Relaxed surfaces of ZrW2O6 (P21/c)

Miller indices refer to the conventional cell with roughly a = 7.6 Å, b = 4.9 Å, c = 5.7 Å, beta = 98.3°. A slab's termination, or an adsorbate's site, needn't be the most stable one. Unless it was free, the lattice is the bulk crystal's, which may come from another functional.

A (11-1) slab (48 O, 16 W and 8 Zr atoms), relaxed in r2SCAN:
72
Lattice="7.5316 0 0 -4.0015 8.0914 0 0 0 28.5215" pbc="T T F"
O -1.408 5.425 7.462
O 5.138 2.873 7.675
O -0.455 8.033 7.688
Zr 4.334 1.424 8.697
O 6.291 0.428 8.823
O 2.353 2.4 8.908
W -1.041 6.631 8.927
W -1.847 4.276 8.954
O -2.876 7.461 8.982
O 0.017 3.462 9.087
O 3.802 4.838 9.102
O 0.861 6.012 9.08
W 2.805 6.571 9.165
Zr 0.529 1.399 9.311
W 1.848 4.302 9.367
O 5.063 2.765 10.322
O -0.413 8.075 10.372
O -1.406 5.477 10.57
O 2.91 6.755 11.014
O 0.432 1.394 11.246
O 1.918 4.255 11.223
Zr 4.927 2.769 12.32
W -0.374 7.985 12.313
O 5.524 0.721 12.412
O 3.013 1.889 12.422
W -1.3 5.693 12.476
O 0.638 6.262 12.496
O -2.315 7.417 12.474
O -0.716 3.693 12.614
O 4.34 4.82 12.601
W 3.341 7.984 12.59
W 2.508 5.674 12.656
Zr 1.158 2.771 12.826
O 0.403 1.272 13.975
O 1.873 4.255 13.981
O 2.962 6.883 14.19
O 3.709 0.064 14.331
O 4.798 2.692 14.541
O -1.263 5.675 14.546
Zr -2.018 4.176 15.696
W 4.163 1.273 15.865
O 2.331 2.127 15.921
O -0.145 3.253 15.908
W -0.671 7.054 15.932
O 6.033 0.684 16.025
W 0.439 1.254 16.046
O -2.546 7.621 16.048
O 3.658 5.058 16.099
O 1.147 6.226 16.11
Zr 1.745 4.178 16.202
W 3.044 7.053 16.209
O 4.753 2.692 17.299
O -1.292 5.552 17.276
O 3.761 0.192 17.507
O 0.546 1.47 17.952
O 3.083 6.963 18.149
O 1.608 4.182 18.199
W 4.823 2.645 19.154
Zr -1.39 5.548 19.211
W 3.866 0.376 19.357
O 5.81 0.935 19.442
O 2.869 2.109 19.42
O -0.877 3.485 19.435
O -1.986 7.577 19.54
W 0.18 0.316 19.594
W 0.986 2.671 19.568
O 4.319 4.547 19.613
O 0.38 6.519 19.698
Zr 2.337 5.522 19.824
O 1.533 4.074 20.847
O 3.124 7.005 20.834
O 0.547 1.522 21.059

A (100) slab (24 O, 8 W and 4 Zr atoms), relaxed in r2SCAN with the first 12 atoms held:
36
Lattice="4.8975 0 0 0 5.7218 0 0 0 28.9562" pbc="T T F"
O 3.342 0.071 12.31
O 4.004 2.932 12.31
Zr 2.449 1.786 13.13
Zr 0 4.647 13.13
O 0.894 0.639 13.95
O 1.555 3.5 13.95
O 3.473 1.888 15.006
O 3.873 4.749 15.006
W 4.855 0.672 15.793
W 2.492 3.533 15.793
O 1.113 2.239 16.343
O 1.336 5.1 16.343
O 3.765 0.174 7.578
O 3.581 3.035 7.578
W 4.74 1.782 8.327
W 2.606 4.643 8.327
O 1.328 0.425 8.78
O 1.12 3.286 8.78
O 3.78 1.327 9.94
O 3.567 4.188 9.94
W 2.384 0.045 10.474
W 0.065 2.906 10.474
O 1.412 1.661 11.254
O 1.037 4.522 11.254
O 3.78 0.257 17.414
O 3.567 3.118 17.414
W 0.008 1.829 17.977
W 2.441 4.69 17.977
O 1.417 0.605 18.721
O 1.032 3.465 18.721
O 3.988 1.83 19.816
O 3.358 4.691 19.816
Zr 2.279 0.793 20.555
Zr 0.17 3.654 20.555
O 1.449 2.344 21.394
O 1 5.205 21.394

A (011) slab (48 O, 16 W and 8 Zr atoms), relaxed in r2SCAN:
72
Lattice="7.5316 0 0 -0.8168 7.5386 0 0 0 29.838" pbc="T T F"
O 6.813 6.21 7.622
O 0.726 4.112 7.998
O 4.376 5.067 8.148
W 2.421 4.548 8.253
W 6.234 4.579 8.296
O 2.28 6.449 8.32
O 1.89 1.308 8.887
O 6.013 2.879 9.001
Zr 0.341 7.097 9.161
Zr 4.164 6.768 9.476
O 6.766 0.248 9.711
O 2.983 3.531 9.736
O -0.452 5.024 10.018
O 4.352 1.088 10.33
W 2.509 1.847 10.68
W 6.215 1.917 10.737
O 0.623 2.421 10.951
O 1.054 7.471 11.148
O 3.972 5.87 11.19
O 5.219 3.451 11.517
W 3.339 3.929 11.733
W -0.364 4.001 11.678
O 1.536 4.734 12.039
O 6.241 0.91 12.488
O 2.946 2.213 12.639
O 6.562 5.743 12.625
Zr 0.926 6.534 13.003
Zr 4.704 6.514 13.163
O -0.262 3.24 13.492
O 3.922 4.577 13.606
O 2.802 7.278 13.565
O 1.155 0.748 14.079
W 6.862 1.526 14.403
W 3.043 1.512 14.477
O 4.985 2.053 14.651
O 0.809 5.495 14.88
O 5.391 7.167 14.958
O 2.032 3.07 15.187
W 0.154 3.597 15.435
W 3.973 3.611 15.361
O 5.862 4.375 15.759
O 3.094 0.547 16.232
O 7.278 1.884 16.346
O 3.398 5.384 16.274
Zr 1.496 6.148 16.675
Zr 5.274 6.127 16.835
O 4.07 2.91 17.199
O -0.362 6.919 17.213
O 0.775 4.213 17.35
O 5.481 0.389 17.799
W 3.678 1.194 18.105
W 7.381 1.122 18.16
O 1.797 1.673 18.321
O 2.228 6.792 18.648
O 5.146 5.19 18.69
O 6.394 2.702 18.887
W 0.801 3.206 19.101
W 4.508 3.276 19.158
O 2.665 4.035 19.508
O 7.469 0.099 19.82
O 4.034 1.592 20.102
O 0.251 4.876 20.127
Zr 2.036 5.894 20.362
Zr 5.858 5.565 20.677
O 1.003 2.244 20.838
O 5.127 3.815 20.951
W 0.782 0.545 21.542
O 3.92 6.213 21.518
W 4.596 0.575 21.585
O 2.641 0.057 21.69
O 6.29 1.011 21.84
O -0.613 6.452 22.216

A (010) slab (36 O, 12 W and 6 Zr atoms), relaxed in r2SCAN:
54
Lattice="5.7218 0 0 -1.0752 7.5061 0 0 0 29.469" pbc="T T F"
O 4.907 3.791 7.267
O 1.526 5.714 7.565
O 4.438 0.975 7.664
W 0.13 4.859 8.51
Zr 1.984 7.346 8.64
W 4.648 2.544 8.698
O 2.938 1.901 9.518
O 0.142 6.702 9.485
O 4.191 4.267 9.633
O 0.125 1.846 9.987
O 1.31 4.304 9.97
O 3.052 6.666 10.134
W 1.774 2.662 11.003
W 2.948 4.802 11.076
Zr -0.908 7.409 11.158
O 1.821 0.804 11.922
O 3.377 3.18 12.141
O 4.592 5.573 12.062
O 0.515 3.167 12.403
O 1.743 5.614 12.471
O 4.661 0.773 12.597
W 4.657 2.637 13.533
W 0.118 4.795 13.481
Zr 1.883 7.478 13.532
O 0.134 6.671 14.376
O 3.011 1.839 14.522
O 4.25 4.264 14.617
O 0.15 1.839 14.947
O 1.389 4.264 14.852
O 2.995 6.671 15.093
W 1.797 2.637 15.935
Zr -0.978 7.478 15.937
W 2.979 4.795 15.988
O 1.8 0.773 16.872
O 4.604 5.614 16.998
O 3.376 3.167 17.066
O 0.516 3.18 17.328
O 1.731 5.573 17.407
O 4.682 0.804 17.547
Zr 1.953 7.409 18.311
W 0.087 4.802 18.393
W 4.635 2.662 18.466
O 0.191 6.666 19.335
O 2.986 1.846 19.482
O 4.171 4.304 19.499
O 1.33 4.267 19.836
O 0.077 1.901 19.95
O 3.002 6.702 19.984
W 1.788 2.544 20.771
Zr -0.877 7.346 20.829
W 2.991 4.859 20.959
O 1.577 0.975 21.805
O 4.387 5.714 21.904
O 2.046 3.791 22.202
